Relaxed structures from a DFT study of Sn on Ge's site at the 90° Shockley partial in Ge (Fd-3m)

They can include metastable forms and reference structures, such as a clean host or a free molecule. Learned potentials proposed many of the starting structures, and made any amorphous part.

The defect in the dipole's cell (Ge575Sn, charge +2), relaxed in r2SCAN:
576
Lattice="19.6782 -19.7375 0.0104 21.9969 19.7375 -0.0297 0 0 16.0607" pbc="T T T"
Ge 20.499 -16.854 0.014
Ge 22.784 -16.021 0.013
Ge 15.728 -13.562 0.011
Ge 22.687 -13.56 0.009
Ge 18.047 -12.737 0.012
Ge 24.968 -12.699 0.006
Ge 11.006 -10.295 0.016
Ge 18.015 -10.267 0.008
Ge 24.936 -10.256 0.002
Ge 20.337 -9.451 0.006
Ge 20.369 -6.985 0.007
Ge 27.251 -7.009 -0.007
Ge 15.727 -6.16 0.001
Ge 22.693 -6.164 0.002
Ge 29.555 -6.218 0.015
Ge 8.615 -6.143 0.009
Ge 29.578 -3.782 0.024
Ge 8.531 -3.667 -0.002
Ge 15.831 -3.689 0.003
Ge 22.803 -3.699 0.004
Ge 3.834 -2.877 0.02
Ge 18.202 -2.88 0.001
Ge 25.135 -2.878 -0.006
Ge 18.52 -0.426 0.01
Ge 1.133 0.415 0.029
Ge 20.853 0.416 -0.011
Ge 35.517 2.817 0.004
Ge 7.672 2.918 -0.004
Ge 21.154 2.871 0.001
Ge 14.359 3.018 0.016
Ge 30.621 3.585 0.029
Ge 23.5 3.7 -0.001
Ge 37.821 3.706 -0.007
Ge 16.661 3.762 0.003
Ge 30.651 6.09 0.012
Ge 16.724 6.2 0.006
Ge 23.614 6.165 -0.001
Ge 32.998 6.937 -0.011
Ge 19.029 7.003 -0.002
Ge 25.955 6.974 0.001
Ge 25.987 9.446 -0.002
Ge 12.157 9.458 -0.015
Ge 19.051 9.455 0.001
Ge 14.46 10.252 0.02
Ge 21.355 10.279 -0.007
Ge 28.318 10.263 0.008
Ge 21.319 12.741 -0.01
Ge 28.293 12.742 -0.005
Ge 16.721 13.507 -0.019
Ge 23.625 13.563 -0.012
Ge 23.526 16.027 -0.014
Ge 18.899 16.834 -0.021
Ge 31.892 -3.09 0.118
Ge 3.496 -0.412 0.082
Ge 7.951 0.449 0.072
Ge 14.432 12.687 0.051
Ge 13.925 0.641 0.275
Sn 32.45 -0.601 0.673
Ge 11.604 0.648 1.305
Ge 34.885 -0.623 1.775
Ge 11.042 3 1.842
Ge 12.197 -6.083 1.943
Ge 12.233 -3.579 1.876
Ge 24.338 0.404 1.937
Ge 8.716 7.065 1.939
Ge 17.04 -16.852 2.02
Ge 19.337 -16.016 2.022
Ge 19.227 -13.555 2.017
Ge 26.121 -13.525 1.998
Ge 14.5 -12.794 2.018
Ge 21.532 -12.733 2.014
Ge 14.497 -10.296 2.01
Ge 21.496 -10.271 2.011
Ge 28.374 -10.249 1.982
Ge 16.835 -9.464 2.018
Ge 30.69 -9.496 2.002
Ge 9.839 -9.435 2.025
Ge 23.8 -9.44 2.011
Ge 30.681 -7.076 2.008
Ge 16.87 -6.982 2.021
Ge 23.828 -6.985 2.011
Ge 9.844 -6.926 2.012
Ge 19.214 -6.171 2.015
Ge 26.138 -6.169 2.002
Ge 5.036 -3.687 2.034
Ge 19.324 -3.701 2.021
Ge 26.233 -3.712 2.007
Ge 35.235 -3.025 2.014
Ge 21.671 -2.876 2.008
Ge 28.545 -2.908 2.042
Ge 7.359 -2.827 2.043
Ge 14.675 -2.817 1.988
Ge 21.966 -0.418 1.99
Ge 28.773 -0.436 1.979
Ge 17.488 0.421 2.039
Ge 39.371 0.419 1.983
Ge 4.263 2.888 2.014
Ge 17.72 2.879 2.015
Ge 24.66 2.86 1.994
Ge 34.167 3.529 2.005
Ge 27.054 3.646 1.989
Ge 20.04 3.702 2.009
Ge 6.511 3.768 1.98
Ge 13.273 3.896 1.997
Ge 27.132 6.129 1.997
Ge 34.155 6.053 1.994
Ge 20.15 6.163 2.007
Ge 13.299 6.302 2.01
Ge 29.492 6.926 2.036
Ge 15.611 7.031 2.013
Ge 22.469 6.992 2.004
Ge 29.508 9.43 2.013
Ge 15.612 9.46 2.023
Ge 22.504 9.457 2.004
Ge 17.907 10.277 2.006
Ge 24.825 10.279 2.002
Ge 17.866 12.725 2.004
Ge 24.799 12.749 2
Ge 20.157 13.554 1.999
Ge 27.12 13.581 2.002
Ge 20.051 16.009 1.989
Ge 22.335 16.847 1.991
Ge 22.019 19.312 1.998
Ge 32.974 -6.287 2.103
Ge 15.176 -0.385 2.086
Ge 4.672 0.435 2.087
Ge 31.69 2.804 2.134
Ge 32.96 -3.862 2.153
Ge 7.085 -0.356 2.197
Ge 31.014 0.432 2.535
Ge 11.741 -0.358 3.606
Ge 11.13 -2.766 3.91
Ge 38.199 -0.435 3.948
Ge 35.805 0.366 3.857
Ge 9.889 3.852 3.864
Ge 9.871 6.276 3.923
Ge 20.508 -16.849 4.03
Ge 22.791 -16.012 4.031
Ge 15.723 -13.578 4.02
Ge 22.685 -13.557 4.022
Ge 18.043 -12.749 4.022
Ge 24.975 -12.729 4.016
Ge 11.005 -10.299 4.028
Ge 18.015 -10.28 4.02
Ge 24.934 -10.282 4.014
Ge 20.336 -9.461 4.018
Ge 27.229 -9.466 3.997
Ge 13.332 -9.427 4.008
Ge 20.369 -6.996 4.018
Ge 27.23 -7.036 4.008
Ge 13.349 -6.923 3.985
Ge 29.541 -6.305 4.01
Ge 22.688 -6.168 4.015
Ge 8.684 -6.056 4.03
Ge 15.709 -6.131 4.026
Ge 29.566 -3.897 4.026
Ge 36.337 -3.783 4.046
Ge 22.794 -3.708 4.014
Ge 15.786 -3.649 4.035
Ge 8.672 -3.534 4.023
Ge 3.805 -2.886 4.03
Ge 18.179 -2.865 4.029
Ge 25.114 -2.887 4.009
Ge 3.477 -0.421 4.035
Ge 25.326 -0.427 3.996
Ge 1.151 0.424 4.01
Ge 20.868 0.414 4.032
Ge 27.632 0.382 3.957
Ge 28.159 2.815 4.04
Ge 35.49 2.832 3.986
Ge 14.294 2.907 3.981
Ge 21.166 2.871 4.014
Ge 7.622 3.018 4.014
Ge 16.606 3.708 4.017
Ge 23.514 3.697 4.001
Ge 37.811 3.69 3.989
Ge 16.701 6.163 4.02
Ge 23.626 6.167 4.006
Ge 32.996 6.93 4.012
Ge 19.011 6.98 4.012
Ge 25.969 6.981 4.001
Ge 12.161 7.068 4.015
Ge 19.04 9.436 4.01
Ge 12.151 9.487 4.021
Ge 26.005 9.462 4.004
Ge 14.468 10.236 4.041
Ge 21.344 10.268 4.011
Ge 28.342 10.297 4.012
Ge 21.31 12.729 4.007
Ge 28.34 12.794 4.004
Ge 16.723 13.513 4.026
Ge 23.614 13.553 4.004
Ge 23.505 16.014 3.998
Ge 18.904 16.844 3.999
Ge 18.498 -0.41 4.086
Ge 14.033 0.445 4.065
Ge 30.637 6.107 4.09
Ge 14.45 12.658 4.074
Ge 31.794 -2.993 4.172
Ge 30.595 3.611 4.164
Ge 8.05 0.629 4.299
Ge 31.211 -0.65 4.767
Ge 10.36 0.637 5.34
Ge 28.888 -0.648 5.766
Ge 39.367 0.412 5.949
Ge 10.923 2.979 5.871
Ge 17.016 -16.861 6.033
Ge 19.32 -16.028 6.036
Ge 19.217 -13.564 6.033
Ge 26.12 -13.509 6.038
Ge 14.549 -12.74 6.027
Ge 21.523 -12.744 6.031
Ge 14.522 -10.261 6.014
Ge 21.485 -10.283 6.029
Ge 28.382 -10.257 6
Ge 23.789 -9.46 6.021
Ge 30.684 -9.463 6.035
Ge 9.836 -9.441 6.037
Ge 16.854 -9.447 6.025
Ge 16.884 -6.977 6.023
Ge 23.809 -7.01 6.024
Ge 30.677 -7.04 6.041
Ge 9.844 -6.936 6.034
Ge 19.224 -6.169 6.024
Ge 26.114 -6.209 6.016
Ge 12.191 -6.091 6.009
Ge 26.171 -3.772 6.021
Ge 5.019 -3.707 6.027
Ge 19.336 -3.705 6.025
Ge 12.22 -3.588 5.984
Ge 28.472 -3.029 6.008
Ge 21.681 -2.876 6.023
Ge 35.171 -2.925 6.025
Ge 7.322 -2.821 6.019
Ge 34.894 -0.454 5.954
Ge 21.971 -0.42 6.038
Ge 24.297 0.425 6.021
Ge 4.269 2.901 6.028
Ge 17.706 2.871 6.027
Ge 24.631 2.878 6.023
Ge 13.233 3.74 5.998
Ge 20.036 3.694 6.018
Ge 27.002 3.69 6.021
Ge 34.314 3.67 6.028
Ge 6.522 3.792 6.043
Ge 34.226 6.146 6.015
Ge 13.268 6.185 6.007
Ge 20.147 6.16 6.02
Ge 27.109 6.162 6.023
Ge 8.732 7.046 5.957
Ge 15.576 6.983 6.029
Ge 22.47 6.981 6.015
Ge 15.597 9.424 6.044
Ge 22.504 9.448 6.015
Ge 29.495 9.464 6.033
Ge 17.899 10.241 6.02
Ge 24.825 10.266 6.013
Ge 17.873 12.686 6.018
Ge 24.794 12.735 6.009
Ge 20.154 13.552 6.013
Ge 27.112 13.563 6.01
Ge 20.06 16.014 6.008
Ge 22.345 16.849 6.008
Ge 22.047 19.32 5.986
Ge 32.977 -6.266 6.081
Ge 32.949 -3.842 6.129
Ge 14.631 -2.816 6.067
Ge 6.806 -0.383 6.128
Ge 4.504 0.432 6.067
Ge 17.317 0.426 6.096
Ge 31.988 2.81 6.137
Ge 29.458 6.98 6.06
Ge 14.893 -0.348 6.203
Ge 32.619 0.397 6.442
Ge 10.229 -0.39 7.619
Ge 10.854 -2.802 7.917
Ge 27.92 0.348 7.853
Ge 36.039 0.378 7.927
Ge 9.891 3.84 7.912
Ge 20.503 -16.852 8.045
Ge 22.788 -16.018 8.044
Ge 15.729 -13.563 8.041
Ge 22.69 -13.556 8.039
Ge 18.047 -12.737 8.042
Ge 24.972 -12.694 8.036
Ge 11.005 -10.294 8.046
Ge 18.014 -10.267 8.039
Ge 24.943 -10.248 8.032
Ge 13.341 -9.454 8.024
Ge 20.336 -9.451 8.036
Ge 27.246 -9.433 8.008
Ge 13.374 -6.965 8
Ge 20.368 -6.985 8.038
Ge 27.265 -6.991 8.023
Ge 15.726 -6.16 8.032
Ge 22.691 -6.165 8.032
Ge 29.574 -6.192 8.044
Ge 8.615 -6.142 8.039
Ge 36.322 -3.796 8.009
Ge 8.531 -3.666 8.029
Ge 15.83 -3.689 8.034
Ge 22.798 -3.699 8.035
Ge 18.2 -2.88 8.032
Ge 25.128 -2.878 8.025
Ge 18.516 -0.426 8.043
Ge 25.503 -0.43 7.96
Ge 38.344 -0.435 7.983
Ge 20.846 0.417 8.024
Ge 28.203 2.815 7.986
Ge 35.521 2.818 8.034
Ge 7.673 2.918 8.026
Ge 21.151 2.871 8.032
Ge 14.359 3.017 8.046
Ge 23.496 3.702 8.03
Ge 37.824 3.707 8.025
Ge 16.662 3.759 8.033
Ge 30.646 6.095 8.043
Ge 16.726 6.196 8.035
Ge 23.612 6.166 8.03
Ge 9.864 6.262 7.966
Ge 32.995 6.939 8.02
Ge 12.165 7.035 8.009
Ge 19.03 7.002 8.029
Ge 25.951 6.977 8.032
Ge 25.985 9.448 8.028
Ge 12.158 9.457 8.015
Ge 19.052 9.453 8.032
Ge 14.46 10.251 8.048
Ge 21.356 10.278 8.023
Ge 28.315 10.271 8.04
Ge 21.321 12.739 8.021
Ge 28.291 12.747 8.026
Ge 16.723 13.504 8.013
Ge 23.626 13.562 8.019
Ge 23.527 16.026 8.017
Ge 18.898 16.832 8.012
Ge 29.608 -3.745 8.053
Ge 3.835 -2.877 8.051
Ge 3.501 -0.411 8.112
Ge 1.14 0.416 8.061
Ge 7.952 0.449 8.102
Ge 30.616 3.591 8.066
Ge 14.432 12.686 8.079
Ge 31.92 -2.982 8.172
Ge 13.925 0.64 8.305
Ge 32.486 -0.64 8.711
Ge 11.604 0.647 9.335
Ge 34.797 -0.633 9.758
Ge 12.233 -3.578 9.906
Ge 11.042 3 9.872
Ge 17.044 -16.853 10.05
Ge 19.228 -13.554 10.047
Ge 26.121 -13.525 10.029
Ge 14.5 -12.794 10.047
Ge 21.533 -12.732 10.044
Ge 14.497 -10.296 10.039
Ge 21.496 -10.271 10.04
Ge 28.374 -10.248 10.011
Ge 16.834 -9.464 10.048
Ge 30.69 -9.496 10.03
Ge 23.8 -9.44 10.041
Ge 30.68 -7.077 10.035
Ge 23.828 -6.985 10.04
Ge 9.844 -6.925 10.043
Ge 19.213 -6.171 10.046
Ge 26.138 -6.169 10.031
Ge 12.197 -6.083 9.973
Ge 26.231 -3.714 10.034
Ge 35.222 -3.023 10.038
Ge 21.669 -2.876 10.039
Ge 14.675 -2.817 10.019
Ge 21.963 -0.418 10.023
Ge 28.79 -0.448 9.98
Ge 24.332 0.406 9.971
Ge 39.379 0.42 10.009
Ge 4.264 2.889 10.045
Ge 17.719 2.879 10.047
Ge 24.657 2.862 10.025
Ge 34.168 3.531 10.029
Ge 27.05 3.648 10.018
Ge 20.039 3.702 10.041
Ge 6.511 3.769 10.011
Ge 13.273 3.895 10.027
Ge 27.129 6.132 10.027
Ge 34.155 6.055 10.022
Ge 20.149 6.163 10.039
Ge 13.299 6.301 10.04
Ge 15.612 7.028 10.041
Ge 22.468 6.992 10.036
Ge 8.716 7.066 9.968
Ge 29.506 9.436 10.042
Ge 15.614 9.456 10.05
Ge 22.504 9.457 10.035
Ge 17.907 10.277 10.037
Ge 24.825 10.279 10.033
Ge 17.867 12.725 10.035
Ge 24.8 12.748 10.031
Ge 20.158 13.552 10.029
Ge 27.119 13.582 10.034
Ge 20.052 16.007 10.02
Ge 22.335 16.845 10.021
Ge 22.024 19.312 10.027
Ge 19.34 -16.015 10.052
Ge 9.838 -9.433 10.055
Ge 16.87 -6.982 10.052
Ge 32.971 -6.286 10.123
Ge 5.037 -3.686 10.065
Ge 19.322 -3.701 10.052
Ge 28.543 -2.911 10.068
Ge 7.36 -2.827 10.073
Ge 15.175 -0.385 10.118
Ge 4.676 0.435 10.117
Ge 17.487 0.421 10.072
Ge 31.705 2.765 10.137
Ge 29.487 6.934 10.063
Ge 32.955 -3.861 10.177
Ge 7.087 -0.356 10.227
Ge 31.082 0.356 10.419
Ge 11.74 -0.358 11.637
Ge 35.786 0.355 11.848
Ge 11.13 -2.766 11.941
Ge 9.889 3.852 11.893
Ge 15.723 -13.579 12.049
Ge 24.975 -12.729 12.046
Ge 18.015 -10.28 12.05
Ge 24.934 -10.282 12.044
Ge 20.336 -9.46 12.047
Ge 27.228 -9.467 12.026
Ge 13.332 -9.427 12.038
Ge 20.371 -6.995 12.048
Ge 27.229 -7.038 12.037
Ge 13.349 -6.923 12.016
Ge 29.541 -6.309 12.038
Ge 22.689 -6.167 12.044
Ge 22.797 -3.706 12.043
Ge 25.118 -2.884 12.036
Ge 25.349 -0.424 12.016
Ge 38.191 -0.437 11.958
Ge 1.155 0.424 12.038
Ge 27.665 0.38 11.971
Ge 35.488 2.826 12.007
Ge 14.293 2.907 12.012
Ge 21.166 2.871 12.046
Ge 7.622 3.017 12.045
Ge 16.605 3.708 12.048
Ge 23.514 3.697 12.033
Ge 37.809 3.688 12.016
Ge 23.625 6.168 12.038
Ge 9.871 6.275 11.953
Ge 32.997 6.929 12.04
Ge 19.01 6.98 12.043
Ge 25.969 6.981 12.032
Ge 12.161 7.068 12.045
Ge 19.04 9.436 12.041
Ge 12.151 9.487 12.049
Ge 26.005 9.462 12.035
Ge 21.344 10.268 12.042
Ge 28.342 10.297 12.043
Ge 21.31 12.729 12.038
Ge 28.341 12.794 12.036
Ge 23.614 13.552 12.035
Ge 23.506 16.013 12.028
Ge 18.902 16.844 12.026
Ge 20.509 -16.849 12.06
Ge 22.792 -16.011 12.061
Ge 22.685 -13.557 12.052
Ge 18.043 -12.749 12.051
Ge 11.005 -10.3 12.057
Ge 8.684 -6.056 12.061
Ge 15.709 -6.131 12.056
Ge 29.566 -3.902 12.051
Ge 36.33 -3.771 12.074
Ge 15.786 -3.649 12.066
Ge 8.672 -3.534 12.054
Ge 3.806 -2.886 12.061
Ge 18.179 -2.865 12.06
Ge 3.48 -0.42 12.065
Ge 18.498 -0.41 12.119
Ge 14.032 0.445 12.096
Ge 20.869 0.414 12.066
Ge 28.161 2.816 12.064
Ge 30.639 6.098 12.101
Ge 16.7 6.164 12.05
Ge 14.47 10.232 12.064
Ge 14.452 12.652 12.091
Ge 16.72 13.52 12.053
Ge 31.8 -3.012 12.195
Ge 30.598 3.601 12.158
Ge 8.049 0.629 12.33
Ge 31.232 -0.656 12.7
Ge 10.359 0.638 13.371
Ge 28.925 -0.649 13.778
Ge 10.923 2.979 13.902
Ge 14.524 -10.258 14.043
Ge 28.38 -10.261 14.03
Ge 26.115 -6.207 14.045
Ge 12.191 -6.091 14.04
Ge 26.177 -3.767 14.047
Ge 12.22 -3.589 14.015
Ge 28.481 -3.028 14.034
Ge 34.908 -0.441 13.964
Ge 24.318 0.422 14.046
Ge 39.364 0.413 13.963
Ge 13.233 3.741 14.029
Ge 20.037 3.694 14.049
Ge 27.007 3.688 14.049
Ge 13.267 6.187 14.038
Ge 34.232 6.152 14.044
Ge 8.731 7.044 13.987
Ge 22.471 6.981 14.046
Ge 22.504 9.448 14.047
Ge 17.898 10.244 14.049
Ge 24.826 10.265 14.044
Ge 17.871 12.69 14.045
Ge 24.794 12.735 14.04
Ge 20.153 13.553 14.043
Ge 27.112 13.562 14.042
Ge 20.06 16.015 14.036
Ge 22.345 16.85 14.036
Ge 22.045 19.321 14.008
Ge 17.013 -16.861 14.06
Ge 19.318 -16.028 14.065
Ge 19.216 -13.565 14.063
Ge 26.119 -13.51 14.069
Ge 14.553 -12.735 14.056
Ge 21.522 -12.744 14.061
Ge 21.485 -10.283 14.059
Ge 23.789 -9.46 14.051
Ge 30.682 -9.466 14.065
Ge 9.837 -9.443 14.067
Ge 16.856 -9.445 14.055
Ge 16.887 -6.975 14.053
Ge 23.81 -7.008 14.053
Ge 30.673 -7.045 14.071
Ge 9.844 -6.938 14.065
Ge 32.982 -6.291 14.1
Ge 19.227 -6.167 14.054
Ge 32.954 -3.876 14.142
Ge 5.019 -3.708 14.058
Ge 19.339 -3.703 14.055
Ge 21.685 -2.875 14.052
Ge 35.161 -2.919 14.056
Ge 7.322 -2.821 14.05
Ge 14.63 -2.816 14.098
Ge 21.985 -0.42 14.065
Ge 4.503 0.431 14.098
Ge 17.317 0.426 14.127
Ge 31.986 2.846 14.13
Ge 4.268 2.901 14.059
Ge 17.706 2.872 14.059
Ge 24.636 2.877 14.052
Ge 34.32 3.678 14.051
Ge 6.521 3.791 14.073
Ge 20.147 6.16 14.051
Ge 27.113 6.159 14.051
Ge 15.575 6.986 14.059
Ge 29.465 6.967 14.082
Ge 15.595 9.427 14.073
Ge 29.498 9.455 14.06
Ge 6.805 -0.383 14.16
Ge 14.892 -0.348 14.234
Ge 32.63 0.451 14.323
Ge 10.228 -0.391 15.651
Ge 10.854 -2.803 15.947
Ge 27.95 0.347 15.881
Ge 9.891 3.84 15.943
Ge 27.238 -9.446 16.038
Ge 13.375 -6.965 16.031
Ge 36.322 -3.792 16.037
Ge 25.523 -0.432 15.989
Ge 38.356 -0.432 16.002
Ge 36.056 0.38 15.953
Ge 28.209 2.815 16.015
Ge 9.863 6.263 15.997
Ge 12.164 7.036 16.04
Ge 13.342 -9.454 16.054
